Relaxed structures: Na4CaCS

Shear strain was applied to Na4CaCS between [11-20] and [0001]. The strain is the decrease of the right angle between them, in hundredths of a radian. Indices refer to the conventional cell of the ordered crystal (P-6m2). Only the atoms relaxed in the strained cells.

Na4CaCS (P-6m2), relaxed in PBE (SIESTA):
{"group": "P-6m2", "cell": {"a": 4.557, "c": 8.726}, "sites": [["C", "1b", 0, 0, 0.5], ["Ca", "1f", "2/3", "1/3", 0.5], ["Na", "2g", 0, 0, 0.1546], ["Na", "2h", "1/3", "2/3", 0.3191], ["S", "1c", "1/3", "2/3", 0]]}

Na4CaCS (P-6m2), +1.5% shear strain between [11-20] and [0001], relaxed in PBEsol (VASP):
{"group": "C2", "cell": {"a": 4.493, "b": 7.782, "c": 8.607, "beta": 90.86}, "sites": [["C", "2b", 0, 0.3335, 0.5], ["Ca", "2b", 0, 0.0001, 0.5], ["Na", "4c", 0.0032, 0.6668, 0.6806], ["Na", "4c", 0.0067, 0.3333, 0.8453], ["S", "2a", 0, 0.6662, 0]]}

Na4CaCS (P-6m2), +1.5% shear strain between [11-20] and [0001], relaxed in PBE (SIESTA):
{"group": "C2", "cell": {"a": 4.558, "b": 7.894, "c": 8.723, "beta": 90.86}, "sites": [["C", "2b", 0, 0.3334, 0.5], ["Ca", "2b", 0, 0.0001, 0.5], ["Na", "4c", 0.0024, 0.6667, 0.6809], ["Na", "4c", 0.0067, 0.3334, 0.8453], ["S", "2a", 0, 0.6664, 0]]}

Na4CaCS (P-6m2), +3% shear strain between [11-20] and [0001], relaxed in PBEsol (VASP):
{"group": "C2", "cell": {"a": 4.493, "b": 7.782, "c": 8.608, "beta": 91.72}, "sites": [["C", "2b", 0, 0.3337, 0.5], ["Ca", "2b", 0, 0.0004, 0.5], ["Na", "4c", 0.0062, 0.6669, 0.6807], ["Na", "4c", 0.0132, 0.3335, 0.8453], ["S", "2a", 0, 0.665, 0]]}

Na4CaCS (P-6m2), +3% shear strain between [11-20] and [0001], relaxed in PBE (SIESTA):
{"group": "C2", "cell": {"a": 4.558, "b": 7.894, "c": 8.723, "beta": 91.72}, "sites": [["C", "2b", 0, 0.3338, 0.5], ["Ca", "2b", 0, 0.0004, 0.5], ["Na", "4c", 0.0067, 0.6669, 0.6809], ["Na", "4c", 0.0146, 0.3336, 0.8454], ["S", "2a", 0, 0.6649, 0]]}

Na4CaCS (P-6m2), +4.5% shear strain between [11-20] and [0001], relaxed in PBEsol (VASP):
{"group": "C2", "cell": {"a": 4.494, "b": 7.782, "c": 8.609, "beta": 92.58}, "sites": [["C", "2b", 0, 0.3342, 0.5], ["Ca", "2b", 0, 0.0008, 0.5], ["Na", "4c", 0.0095, 0.6672, 0.6808], ["Na", "4c", 0.0208, 0.3339, 0.8453], ["S", "2a", 0, 0.6628, 0]]}

Na4CaCS (P-6m2), +4.5% shear strain between [11-20] and [0001], relaxed in PBE (SIESTA):
{"group": "C2", "cell": {"a": 4.559, "b": 7.894, "c": 8.725, "beta": 92.58}, "sites": [["C", "2b", 0, 0.3345, 0.5], ["Ca", "2b", 0, 0.001, 0.5], ["Na", "4c", 0.0128, 0.6672, 0.681], ["Na", "4c", 0.0264, 0.3341, 0.8455], ["S", "2a", 0, 0.6621, 0]]}
